Relaxed structures from a DFT study of the Σ7 (321) twin boundary in B20 CoSi

They can include metastable forms and reference structures, such as a clean host or a free molecule. Learned potentials proposed many of the starting structures, and made any amorphous part.

One form of the boundary (88 Co and 88 Si atoms, net moment 7.2 μB), relaxed in r2SCAN:
176
Lattice="7.5905 0 0 2.5302 9.467 0 0 0 26.3037" pbc="T T T"
Si 2.813 5.931 0.053
Si 5.346 0.055 0.26
Co 6.115 2.232 0.345
Si 2.821 8.596 0.564
Co 1.059 1.386 0.756
Co 6.109 4.849 0.986
Co 4.632 7.12 1.072
Si 6.928 7.116 1.059
Si 5.345 9.319 1.234
Si 7.879 3.43 1.438
Co 8.641 5.616 1.51
Si 2.833 2.501 1.783
Co 3.576 4.759 1.919
Co 8.646 8.244 2.115
Co 4.638 1.033 2.254
Si 6.936 1.021 2.252
Si 5.33 3.212 2.417
Si 2.821 6.809 2.589
Co 3.59 9.004 2.718
Si 5.32 5.898 2.876
Co 6.116 8.211 3.068
Co 1.08 2.149 3.336
Si 1.881 4.383 3.437
Co 7.178 4.402 3.408
Si 7.879 6.604 3.52
Si 2.854 0.751 3.931
Co 3.59 2.907 3.967
Si 7.879 9.258 4.042
Co 6.109 2.041 4.258
Co 2.126 7.728 4.529
Co 3.534 5.492 4.565
Si 4.423 7.812 4.62
Si 0.343 0.537 4.746
Si 5.371 4.167 4.925
Co 6.113 6.343 4.875
Si 7.854 3.152 5.186
Co 8.607 5.414 5.434
Co 6.095 8.878 5.798
Si 4.547 1.64 6.041
Co 2.209 1.744 6.014
Co 6.184 0.078 6.067
Si 7.857 7.433 6.057
Si 2.719 3.952 6.185
Si 2.846 6.662 6.354
Co 3.67 8.953 6.631
Si 5.806 3.76 7.24
Si 7.441 1.473 7.319
Co 8.134 3.647 7.272
Co 6.615 5.972 7.294
Si 4.912 7.354 7.525
Co 4.032 5.213 7.656
Si 3.024 0.419 7.919
Si 9.577 8.375 7.923
Co 9.059 6.044 8.015
Co 4.013 2.627 8.1
Co 5.293 0.348 8.401
Si 7.269 7.624 8.634
Co 1.475 1.816 8.827
Si 2.268 4 8.766
Si 7.33 4.885 9.096
Co 6.548 2.642 9.18
Co 4.012 8.691 9.329
Si 3.176 6.433 9.543
Co 5.451 6.408 9.568
Si 4.775 4.184 9.685
Si 7.304 0.627 9.903
Co 9.054 7.911 10.05
Si 4.737 1.563 10.171
Co 6.528 8.742 10.428
Co 1.484 5.289 10.637
Co 2.979 3.035 10.702
Si 8.263 3.011 10.717
Si 2.239 0.826 10.812
Si 7.295 6.703 11.123
Co 6.535 4.516 11.172
Si 4.749 7.666 11.361
Co 4.013 5.37 11.545
Co 6.536 1.907 11.785
Co 2.955 9.119 11.87
Si 8.242 9.131 11.911
Si 2.238 6.919 12.059
Co 4.007 1.151 12.318
Si 4.775 3.326 12.251
Si 2.246 4.253 12.545
Co 1.483 1.98 12.698
Co 6.528 7.993 12.985
Si 5.716 5.747 13.068
Co 8.008 5.735 13.085
Si 7.307 3.536 13.205
Si 4.775 9.412 13.412
Co 4.006 7.235 13.497
Si 7.3 0.871 13.716
Co 9.061 8.081 13.908
Co 4.012 4.618 14.138
Co 5.489 2.347 14.224
Si 3.193 2.351 14.211
Si 4.776 0.148 14.386
Si 2.242 6.037 14.589
Co 1.48 3.851 14.662
Si 7.287 6.966 14.935
Co 6.545 4.708 15.07
Co 1.474 1.223 15.266
Si 3.184 8.446 15.404
Co 5.483 8.434 15.406
Si 4.79 6.255 15.569
Si 7.3 2.658 15.741
Co 6.53 0.463 15.87
Si 4.8 3.569 16.028
Co 4.005 1.256 16.22
Co 9.041 7.318 16.487
Co 2.942 5.065 16.56
Si 8.24 5.084 16.588
Si 2.242 2.863 16.672
Co 6.531 6.56 17.119
Si 7.266 8.716 17.082
Si 2.242 0.209 17.194
Co 4.012 7.426 17.409
Co 7.995 1.739 17.68
Co 6.587 3.975 17.717
Si 5.697 1.655 17.772
Si 9.777 8.93 17.898
Co 4.008 3.124 18.026
Si 4.75 5.3 18.077
Si 2.266 6.315 18.338
Co 1.514 4.053 18.586
Co 4.026 0.589 18.95
Si 2.264 2.034 19.209
Co 7.911 7.723 19.166
Si 5.574 7.828 19.193
Co 3.937 9.389 19.219
Si 7.401 5.515 19.337
Si 7.275 2.805 19.506
Co 6.451 0.514 19.783
Co 3.506 3.495 20.446
Si 4.315 5.707 20.392
Co 1.986 5.82 20.424
Si 2.68 7.994 20.471
Si 5.209 2.113 20.677
Co 6.089 4.254 20.808
Si 0.544 1.092 21.075
Si 7.096 9.048 21.071
Co 1.061 3.423 21.167
Co 6.108 6.84 21.251
Co 4.827 9.119 21.553
Si 2.852 1.843 21.786
Si 7.853 5.467 21.917
Co 8.646 7.651 21.979
Si 2.79 4.582 22.248
Co 3.573 6.825 22.332
Co 6.108 0.776 22.481
Si 6.945 3.034 22.695
Co 4.67 3.059 22.72
Si 5.346 5.283 22.837
Si 2.817 8.84 23.055
Co 1.067 1.556 23.202
Si 5.384 7.904 23.323
Co 3.592 0.726 23.58
Co 8.636 4.178 23.789
Co 7.142 6.432 23.854
Si 1.858 6.456 23.868
Si 7.881 8.641 23.964
Si 2.825 2.764 24.275
Co 3.585 4.951 24.324
Si 5.371 1.801 24.513
Co 6.108 4.097 24.697
Co 3.585 7.56 24.937
Co 7.166 0.348 25.022
Si 1.878 0.336 25.063
Si 7.883 2.548 25.211
Si 5.346 6.141 25.403
Co 6.114 8.316 25.47
Si 7.874 5.214 25.697
Co 8.637 7.487 25.849
Co 3.592 1.474 26.137
Co 2.113 3.732 26.237
Si 4.405 3.72 26.22

One form of the boundary (86 Co and 86 Si atoms, net moment 8.3 μB), relaxed in r2SCAN:
172
Lattice="7.5905 0 0 2.5302 9.467 0 0 0 25.7687" pbc="T T T"
Co 4.914 6.933 0.007
Si 5.623 9.129 0.151
Si 8.157 3.263 0.372
Co 8.924 5.445 0.436
Si 3.115 2.33 0.686
Co 3.874 4.597 0.852
Co 8.913 8.055 1.042
Co 4.914 0.862 1.172
Si 7.208 0.853 1.171
Si 5.637 3.054 1.368
Si 3.097 6.639 1.527
Co 3.86 8.829 1.62
Si 5.632 5.698 1.847
Co 6.382 7.984 2.008
Co 1.348 1.975 2.224
Si 2.182 4.231 2.334
Co 7.465 4.224 2.356
Si 8.14 6.419 2.473
Si 3.118 0.552 2.768
Co 3.887 2.724 2.844
Si 8.128 9.09 2.91
Co 6.377 1.941 3.27
Co 3.864 5.361 3.496
Co 2.401 7.573 3.488
Si 4.68 7.654 3.52
Si 0.579 0.375 3.644
Co 6.34 6.12 3.958
Si 8.317 3.003 4.131
Si 5.708 3.951 4.064
Co 8.952 5.241 4.322
Co 2.372 1.511 4.708
Si 4.624 1.499 4.918
Si 3.127 3.703 4.889
Co 6.354 8.708 4.894
Co 8.876 9.435 4.894
Si 8.101 7.249 4.975
Si 3.011 6.372 5.43
Co 3.803 8.702 5.454
Co 7.462 4.067 5.885
Si 6.977 1.813 5.97
Co 4.928 4.891 5.994
Si 5.225 7.06 5.977
Si 9.58 8.421 6.702
Si 2.799 0.456 6.793
Co 3.638 2.725 6.821
Co 8.808 6.185 6.854
Co 5.123 0.513 7.028
Si 1.876 4.095 7.291
Si 7.089 7.777 7.268
Co 1.122 1.984 7.409
Si 6.895 5.174 7.707
Co 6.231 2.854 7.851
Co 3.748 8.868 8.109
Co 5.198 6.587 8.197
Si 4.495 4.339 8.278
Si 2.914 6.616 8.281
Si 7.021 0.82 8.566
Si 4.455 1.73 8.819
Co 8.78 8.099 8.76
Co 6.261 8.921 9.046
Co 2.666 3.209 9.324
Si 7.957 3.217 9.342
Co 8.777 5.47 9.323
Si 1.96 1.028 9.478
Co 6.247 4.702 9.839
Si 7.011 6.883 9.789
Si 4.498 7.83 10.043
Co 3.74 5.528 10.172
Co 6.253 2.09 10.437
Co 2.681 9.3 10.549
Si 7.964 9.319 10.574
Si 1.967 7.089 10.732
Si 4.489 3.501 10.899
Co 3.726 1.333 10.971
Si 1.97 4.419 11.194
Co 1.203 2.168 11.347
Co 6.249 8.174 11.638
Si 5.433 5.913 11.727
Co 7.726 5.902 11.744
Si 7.022 3.711 11.865
Si 1.963 0.125 12.066
Co 3.729 7.398 12.164
Si 7.025 1.057 12.368
Co 8.783 8.257 12.559
Co 3.73 4.787 12.793
Si 2.916 2.539 12.866
Co 5.206 2.534 12.892
Si 4.498 0.338 13.036
Co 1.196 4.022 13.321
Si 1.964 6.204 13.256
Si 7.006 7.137 13.57
Co 6.246 4.87 13.736
Co 1.207 1.412 13.926
Si 2.913 8.614 14.056
Co 5.206 8.605 14.056
Si 4.483 6.413 14.252
Si 7.023 2.828 14.411
Co 6.261 0.638 14.504
Si 4.488 3.769 14.731
Co 3.738 1.483 14.893
Co 8.772 7.492 15.108
Co 2.656 5.243 15.24
Si 7.938 5.236 15.218
Si 1.98 3.048 15.357
Co 6.234 6.743 15.728
Si 7.003 8.915 15.652
Si 1.993 0.377 15.795
Co 3.744 7.526 16.154
Si 5.441 1.813 16.405
Co 7.719 1.894 16.372
Co 6.256 4.106 16.38
Si 9.542 9.092 16.529
Co 3.781 3.347 16.843
Si 4.412 5.516 16.949
Si 1.803 6.464 17.015
Co 1.169 4.226 17.207
Co 7.749 7.956 17.592
Co 1.245 0.032 17.778
Co 3.767 0.759 17.779
Si 6.993 5.764 17.773
Si 5.497 7.968 17.803
Si 2.02 2.218 17.859
Co 6.317 0.765 18.338
Si 7.109 3.095 18.314
Co 2.659 5.4 18.769
Si 4.895 2.407 18.861
Co 5.192 4.576 18.879
Si 3.144 7.654 18.854
Si 0.541 1.046 19.587
Co 1.312 3.282 19.738
Co 6.482 6.742 19.705
Si 7.322 9.011 19.678
Co 4.997 8.954 19.912
Si 3.032 1.69 20.152
Si 8.244 5.372 20.175
Co 8.998 7.483 20.294
Si 3.226 4.293 20.591
Co 3.889 6.613 20.736
Co 6.373 0.599 20.994
Co 4.922 2.88 21.081
Si 7.206 2.851 21.165
Si 5.626 5.128 21.163
Si 3.099 8.648 21.45
Co 1.34 1.368 21.645
Si 5.666 7.737 21.703
Co 3.86 0.546 21.931
Co 1.344 3.997 22.207
Si 2.163 6.25 22.226
Co 7.455 6.258 22.209
Si 8.16 8.439 22.362
Si 3.11 2.584 22.674
Co 3.874 4.765 22.724
Si 5.622 1.637 22.928
Co 6.381 3.939 23.056
Co 3.868 7.377 23.322
Co 7.44 0.167 23.433
Si 2.157 0.148 23.458
Si 8.153 2.378 23.616
Si 5.631 5.966 23.783
Co 6.395 8.134 23.855
Si 8.15 5.048 24.078
Co 8.918 7.299 24.231
Co 3.871 1.293 24.523
Co 2.394 3.565 24.628
Si 4.687 3.554 24.612
Si 3.098 5.756 24.749
Si 8.158 9.342 24.95
Co 6.391 2.069 25.049
Si 3.096 8.41 25.252
Co 1.338 1.21 25.444
Co 6.391 4.68 25.678
Si 7.204 6.928 25.75

One form of the boundary (86 Co and 86 Si atoms, net moment 10.1 μB), relaxed in r2SCAN:
172
Lattice="7.5905 0 0 2.5302 9.467 0 0 0 25.9281" pbc="T T T"
Co 6.291 4.706 0.207
Co 4.825 6.966 0.308
Si 7.11 6.961 0.303
Si 5.538 9.166 0.459
Si 8.059 3.292 0.687
Co 8.825 5.471 0.749
Si 3.004 2.359 0.978
Co 3.768 4.62 1.14
Co 8.822 8.09 1.361
Co 4.813 0.887 1.475
Si 7.118 0.889 1.473
Si 5.525 3.08 1.641
Si 3.005 6.661 1.838
Co 3.778 8.851 1.914
Si 5.535 5.737 2.15
Co 6.296 8.021 2.33
Co 1.248 2.024 2.559
Si 2.062 4.253 2.66
Co 7.353 4.267 2.657
Si 8.055 6.451 2.794
Si 3.015 0.584 3.076
Co 3.755 2.744 3.121
Si 8.05 9.13 3.252
Co 6.275 1.934 3.467
Co 3.77 5.37 3.733
Co 2.309 7.605 3.784
Si 4.6 7.647 3.83
Si 0.486 0.368 3.885
Si 5.517 3.969 4.204
Co 6.278 6.155 4.283
Si 8.078 3.082 4.533
Co 8.828 5.263 4.668
Co 2.274 1.567 5.042
Si 4.558 1.516 5.191
Si 2.988 3.746 5.203
Co 6.305 8.747 5.164
Co 6.307 0.039 5.255
Si 8.063 7.321 5.285
Si 3 6.382 5.686
Co 3.781 8.714 5.757
Co 6.261 2.718 5.974
Si 7.896 1.308 6.291
Si 7.169 4.842 6.25
Co 4.851 4.923 6.258
Si 5.219 7.089 6.357
Si 9.581 8.367 7.022
Si 2.863 0.44 7.108
Co 8.85 6.15 7.144
Co 3.74 2.749 7.165
Co 5.136 0.444 7.431
Si 7.122 7.638 7.664
Si 1.953 4.124 7.804
Co 1.345 1.985 8.019
Co 6.347 2.763 8.267
Co 3.833 8.843 8.445
Si 4.686 4.344 8.598
Si 2.98 6.59 8.597
Co 5.228 6.572 8.578
Si 7.12 0.783 8.967
Co 8.833 8.066 9.092
Si 4.55 1.712 9.202
Co 6.34 8.873 9.426
Co 2.808 3.212 9.741
Si 8.048 3.237 9.744
Co 8.905 5.465 9.725
Si 2.058 0.979 9.92
Si 7.074 6.803 10.107
Co 6.343 4.671 10.19
Si 4.571 7.797 10.411
Co 3.845 5.491 10.533
Co 6.353 2.072 10.834
Co 2.764 9.268 10.936
Si 8.051 9.275 10.952
Si 2.058 7.077 11.11
Si 4.595 3.472 11.283
Co 3.826 1.293 11.362
Si 2.077 4.393 11.595
Co 1.304 2.143 11.753
Co 6.342 8.138 12.005
Si 5.53 5.885 12.098
Co 7.818 5.867 12.098
Si 7.122 3.682 12.252
Si 2.056 0.092 12.461
Co 3.821 7.369 12.537
Si 7.122 1.025 12.758
Co 8.875 8.216 12.94
Co 3.83 4.761 13.171
Si 3.011 2.506 13.267
Co 5.296 2.501 13.272
Si 4.583 0.301 13.423
Co 1.296 3.996 13.713
Si 2.062 6.175 13.651
Si 7.117 7.108 13.942
Co 6.353 4.847 14.104
Co 1.299 1.377 14.325
Si 3.003 8.578 14.437
Co 5.308 8.58 14.439
Si 4.596 6.387 14.605
Si 7.116 2.806 14.802
Co 6.343 0.616 14.878
Si 4.585 3.73 15.114
Co 3.824 1.446 15.294
Co 8.873 7.443 15.523
Co 2.768 5.2 15.621
Si 8.059 5.214 15.624
Si 2.066 3.016 15.758
Si 7.106 8.883 16.04
Co 6.366 6.723 16.085
Si 2.07 0.337 16.216
Co 3.845 7.533 16.431
Co 7.812 1.862 16.748
Co 6.35 4.097 16.697
Si 5.521 1.82 16.794
Si 9.635 9.099 16.849
Co 3.842 3.312 17.247
Si 4.604 5.498 17.168
Si 2.043 6.385 17.497
Co 1.293 4.204 17.632
Co 7.847 7.9 18.006
Co 3.815 0.72 18.128
Si 2.057 2.146 18.249
Si 7.132 5.721 18.167
Si 5.563 7.951 18.155
Co 3.814 9.428 18.219
Si 7.121 3.085 18.65
Co 6.34 0.753 18.721
Co 3.859 6.749 18.938
Co 5.269 4.544 19.222
Si 2.952 4.625 19.214
Si 4.902 2.378 19.321
Si 2.225 8.159 19.255
Si 0.539 1.1 19.986
Co 1.271 3.318 20.108
Co 6.38 6.718 20.129
Si 7.257 9.027 20.072
Co 4.985 9.023 20.395
Si 2.999 1.829 20.628
Si 8.168 5.343 20.768
Co 8.776 7.482 20.983
Co 3.774 6.704 21.231
Co 6.287 0.624 21.409
Co 4.893 2.895 21.542
Si 7.141 2.877 21.561
Si 5.434 5.123 21.562
Si 3.001 8.684 21.931
Co 1.287 1.401 22.056
Si 5.571 7.755 22.166
Co 3.781 0.594 22.39
Co 1.216 4.002 22.69
Si 2.073 6.23 22.708
Co 7.313 6.255 22.705
Si 8.063 8.488 22.884
Si 3.047 2.664 23.071
Co 3.778 4.797 23.154
Si 5.55 1.67 23.375
Co 6.275 3.976 23.497
Co 3.767 7.395 23.798
Si 2.07 0.192 23.916
Co 7.357 0.199 23.9
Si 8.063 2.39 24.074
Si 5.526 5.995 24.247
Co 6.295 8.174 24.326
Si 8.043 5.074 24.559
Co 8.816 7.324 24.717
Co 3.779 1.329 24.969
Co 2.302 3.6 25.062
Si 4.59 3.582 25.063
Si 2.998 5.785 25.216
Si 8.065 9.375 25.425
Co 6.3 2.098 25.501
Si 2.999 8.442 25.722
Co 1.246 1.251 25.904

The cleaved cell (88 Co and 88 Si atoms, net moment 10.2 μB), relaxed in r2SCAN:
176
Lattice="7.5905 0 0 2.5302 9.467 0 0 0 39.3037" pbc="T T F"
Si 2.937 6.924 6.596
Co 3.852 9.234 7.329
Si 5.681 3.682 7.498
Co 7.906 3.663 7.625
Co 6.563 5.867 7.594
Si 7.239 1.466 7.69
Si 4.948 7.37 7.834
Co 3.983 5.255 7.949
Si 9.599 8.433 8.156
Co 9.089 6.066 8.307
Si 3.181 0.402 8.538
Co 4.073 2.619 8.657
Si 7.316 7.648 8.708
Co 5.442 0.368 8.795
Si 2.251 3.954 8.903
Co 1.481 1.789 9.105
Si 7.319 4.9 9.404
Co 6.532 2.627 9.614
Si 3.184 6.425 9.826
Co 4.03 8.683 9.822
Co 5.443 6.419 9.9
Si 4.773 4.229 10.025
Si 7.321 0.633 10.256
Co 9.065 7.919 10.324
Si 4.743 1.572 10.57
Co 6.546 8.702 10.676
Co 1.491 5.327 10.919
Si 8.252 3.036 11.035
Co 2.921 3.052 11.023
Si 2.256 0.854 11.167
Si 7.295 6.698 11.419
Co 6.533 4.527 11.509
Si 4.773 7.628 11.725
Co 4.009 5.356 11.887
Co 6.533 1.916 12.155
Co 2.936 9.097 12.211
Si 8.236 9.127 12.235
Si 2.248 6.907 12.388
Si 4.764 3.324 12.588
Co 3.999 1.138 12.665
Si 2.237 4.263 12.866
Co 1.486 1.982 13.035
Co 6.534 7.992 13.305
Si 5.721 5.743 13.402
Co 8.015 5.741 13.4
Si 7.309 3.545 13.542
Co 4.008 7.232 13.843
Si 4.773 9.408 13.755
Si 7.302 0.87 14.058
Co 9.067 8.078 14.236
Co 4.01 4.618 14.474
Co 5.485 2.344 14.565
Si 3.191 2.356 14.552
Si 4.776 0.143 14.726
Si 2.24 6.035 14.925
Co 1.481 3.855 14.994
Si 7.289 6.966 15.263
Co 6.546 4.71 15.404
Co 1.474 1.225 15.602
Si 3.186 8.445 15.743
Co 5.486 8.435 15.742
Si 4.793 6.253 15.906
Si 7.3 2.66 16.078
Co 6.531 0.462 16.206
Si 4.802 3.571 16.365
Co 4.005 1.256 16.558
Co 9.042 7.317 16.819
Co 2.943 5.064 16.896
Si 8.24 5.085 16.924
Si 2.241 2.864 17.009
Si 7.267 8.715 17.42
Si 2.243 0.209 17.531
Co 6.533 6.561 17.452
Co 4.013 7.426 17.746
Co 7.995 1.739 18.015
Si 5.697 1.656 18.109
Co 6.587 3.976 18.053
Si 9.777 8.928 18.234
Co 4.007 3.126 18.363
Si 4.751 5.302 18.414
Si 2.265 6.317 18.673
Co 1.514 4.054 18.92
Co 4.025 0.59 19.286
Si 2.263 2.035 19.546
Co 7.911 7.724 19.503
Si 5.574 7.827 19.53
Co 3.936 9.389 19.555
Si 7.401 5.516 19.673
Si 7.275 2.805 19.842
Co 6.45 0.514 20.119
Si 4.314 5.707 20.729
Co 3.506 3.495 20.782
Co 1.986 5.821 20.759
Si 2.679 7.993 20.807
Si 5.209 2.113 21.013
Co 6.089 4.254 21.143
Si 0.543 1.092 21.411
Si 7.096 9.048 21.408
Co 1.061 3.423 21.502
Co 6.108 6.84 21.588
Co 4.826 9.118 21.89
Si 2.852 1.842 22.12
Si 7.852 5.468 22.253
Co 8.645 7.651 22.315
Si 2.791 4.583 22.584
Co 3.573 6.825 22.67
Co 6.108 0.775 22.817
Si 6.944 3.033 23.03
Co 4.669 3.059 23.055
Si 5.345 5.283 23.173
Si 2.815 8.839 23.39
Co 1.066 1.555 23.537
Si 5.383 7.904 23.66
Co 3.592 0.725 23.915
Co 8.636 4.179 24.124
Co 7.142 6.432 24.191
Si 1.858 6.456 24.206
Si 7.881 8.641 24.3
Si 2.825 2.764 24.606
Co 3.584 4.952 24.662
Si 5.372 1.801 24.851
Co 6.108 4.094 25.03
Co 3.584 7.562 25.276
Si 1.877 0.333 25.393
Co 7.165 0.348 25.358
Si 7.878 2.548 25.545
Si 5.345 6.141 25.74
Co 6.116 8.314 25.808
Si 7.874 5.214 26.034
Co 8.64 7.489 26.189
Co 3.593 1.466 26.469
Co 2.115 3.738 26.566
Si 4.41 3.721 26.555
Si 2.817 5.937 26.7
Si 5.352 0.055 26.901
Co 6.115 2.231 26.999
Si 2.819 8.598 27.207
Co 1.054 1.387 27.387
Co 6.111 4.856 27.615
Co 4.634 7.106 27.725
Si 6.932 7.11 27.7
Si 5.334 9.302 27.866
Si 7.875 3.431 28.083
Co 8.646 5.624 28.153
Si 2.817 2.492 28.367
Co 3.593 4.78 28.581
Co 8.649 8.251 28.775
Co 4.664 1.027 28.921
Si 6.946 1.028 28.94
Si 5.381 3.229 29.067
Si 2.821 6.822 29.274
Co 3.576 8.994 29.349
Si 5.354 5.892 29.545
Co 6.11 8.157 29.692
Co 1.034 2.14 30.005
Si 1.876 4.394 30.047
Co 7.201 4.4 30.058
Si 7.879 6.619 30.177
Si 2.791 0.699 30.449
Co 3.583 2.902 30.444
Si 7.873 9.247 30.685
Co 6.118 2.207 31.03
Co 3.542 5.521 31.19
Co 2.128 7.739 31.269
Si 4.401 7.755 31.35
Si 0.397 0.487 31.635
Co 6.142 6.293 31.581
Si 5.383 4.211 31.682
Si 7.963 3.22 31.959
Co 8.668 5.45 31.987
Co 6.102 8.896 32.214
Co 2.178 1.758 32.323
Si 4.39 1.581 32.479
Si 2.692 3.891 32.545
Co 6.046 0.117 32.666
Si 7.823 7.48 32.707

The cleaved cell (88 Co and 88 Si atoms, net moment 1 μB), relaxed in r2SCAN:
176
Lattice="7.5905 0 0 2.5302 9.467 0 0 0 39.3037" pbc="T T F"
Co 3.887 9.424 6.729
Si 5.68 3.687 6.869
Co 7.899 3.682 7
Co 6.503 5.911 6.966
Si 7.241 1.496 7.063
Si 4.728 7.349 7.16
Co 4.038 5.196 7.423
Si 9.747 8.282 7.471
Co 9.019 6.035 7.72
Si 3.213 0.383 7.986
Co 4.079 2.57 8.022
Co 5.499 0.336 8.14
Si 7.299 7.655 8.061
Si 2.27 3.958 8.252
Co 1.489 1.82 8.496
Si 7.304 4.913 8.765
Co 6.541 2.618 8.984
Si 3.174 6.425 9.167
Co 4.059 8.665 9.201
Co 5.446 6.419 9.283
Si 4.756 4.209 9.385
Si 7.342 0.602 9.591
Co 9.06 7.91 9.668
Si 4.756 1.549 9.927
Co 6.555 8.705 10.043
Co 1.498 5.334 10.316
Si 8.263 3.037 10.404
Co 2.927 3.055 10.397
Si 2.252 0.855 10.543
Si 7.301 6.699 10.785
Co 6.519 4.521 10.858
Si 4.772 7.636 11.096
Co 4.022 5.351 11.245
Co 6.542 1.93 11.511
Co 2.937 9.11 11.586
Si 8.245 9.127 11.591
Si 2.249 6.922 11.752
Co 4.004 1.138 12.028
Si 4.76 3.318 11.957
Si 2.24 4.263 12.24
Co 1.491 1.988 12.409
Co 6.539 7.996 12.669
Si 5.722 5.749 12.773
Co 8.01 5.739 12.769
Si 7.313 3.545 12.917
Si 4.775 9.411 13.122
Co 4.008 7.234 13.21
Si 7.306 0.873 13.424
Co 9.068 8.081 13.604
Co 4.013 4.62 13.839
Co 5.491 2.346 13.929
Si 3.196 2.357 13.922
Si 4.781 0.145 14.09
Si 2.242 6.039 14.292
Co 1.484 3.859 14.366
Si 7.292 6.969 14.631
Co 6.548 4.713 14.773
Co 1.477 1.227 14.971
Si 3.188 8.448 15.111
Co 5.489 8.436 15.108
Si 4.794 6.256 15.275
Si 7.303 2.663 15.448
Co 6.534 0.465 15.572
Si 4.804 3.573 15.732
Co 4.008 1.258 15.922
Co 9.044 7.322 16.187
Co 2.946 5.068 16.262
Si 8.243 5.088 16.293
Si 2.245 2.867 16.378
Co 6.535 6.564 16.819
Si 7.27 8.719 16.787
Si 2.247 0.212 16.899
Co 4.016 7.428 17.114
Co 7.998 1.742 17.384
Co 6.591 3.979 17.421
Si 5.7 1.657 17.476
Si 9.78 8.931 17.602
Co 4.012 3.127 17.73
Si 4.753 5.303 17.781
Si 2.268 6.319 18.04
Co 1.516 4.057 18.291
Co 4.029 0.591 18.653
Si 2.268 2.037 18.913
Co 7.915 7.727 18.871
Si 5.577 7.831 18.897
Co 3.939 9.392 18.922
Si 7.404 5.518 19.042
Si 7.277 2.808 19.211
Co 6.452 0.517 19.486
Co 3.506 3.5 20.149
Si 4.317 5.711 20.096
Co 1.988 5.823 20.126
Si 2.683 7.997 20.175
Si 5.21 2.116 20.38
Co 6.09 4.258 20.511
Si 0.545 1.095 20.779
Si 7.097 9.052 20.777
Co 1.062 3.427 20.871
Co 6.109 6.843 20.957
Co 4.828 9.121 21.257
Si 2.853 1.846 21.488
Si 7.854 5.471 21.622
Co 8.648 7.654 21.682
Si 2.793 4.586 21.953
Co 3.575 6.829 22.036
Co 6.11 0.779 22.185
Si 6.945 3.037 22.399
Co 4.671 3.062 22.423
Si 5.348 5.286 22.542
Si 2.818 8.842 22.759
Co 1.067 1.559 22.905
Si 5.386 7.908 23.029
Co 3.595 0.729 23.281
Co 8.637 4.182 23.491
Co 7.144 6.436 23.559
Si 1.861 6.46 23.574
Si 7.884 8.645 23.669
Si 2.827 2.768 23.974
Co 3.587 4.956 24.03
Si 5.373 1.805 24.22
Co 6.109 4.099 24.398
Co 3.588 7.565 24.645
Co 7.167 0.352 24.726
Si 1.88 0.338 24.762
Si 7.879 2.552 24.913
Si 5.349 6.145 25.111
Co 6.119 8.319 25.175
Si 7.876 5.218 25.403
Co 8.642 7.492 25.554
Co 3.595 1.471 25.835
Co 2.112 3.739 25.93
Si 4.409 3.728 25.927
Si 2.82 5.939 26.068
Si 5.353 0.058 26.271
Co 6.116 2.235 26.364
Si 2.823 8.601 26.574
Co 1.058 1.392 26.759
Co 6.113 4.86 26.984
Co 4.64 7.118 27.093
Si 6.936 7.113 27.069
Si 5.344 9.31 27.24
Si 7.877 3.437 27.445
Co 8.651 5.625 27.52
Si 2.825 2.499 27.736
Co 3.593 4.785 27.942
Co 8.653 8.251 28.134
Co 4.668 1.023 28.286
Si 6.944 1.033 28.301
Si 5.372 3.228 28.434
Si 2.83 6.824 28.636
Co 3.579 9.007 28.714
Si 5.343 5.9 28.912
Co 6.108 8.161 29.071
Co 1.036 2.146 29.37
Si 1.881 4.417 29.429
Co 7.191 4.397 29.411
Si 7.893 6.617 29.545
Si 2.801 0.704 29.824
Co 3.566 2.903 29.816
Si 7.897 9.24 30.051
Co 6.119 2.208 30.413
Co 3.552 5.515 30.62
Co 2.162 7.76 30.578
Si 4.405 7.763 30.765
Si 0.353 0.51 30.941
Co 6.152 6.299 30.94
Si 5.376 4.214 31.005
Si 7.949 3.226 31.319
Co 8.618 5.425 31.351
Co 6.115 8.89 31.596
Co 2.163 1.759 31.711
Si 4.395 1.571 31.843
Si 2.674 3.885 31.905
Co 6.045 0.108 32.042
Si 7.842 7.454 32.102
Si 2.62 6.624 32.574
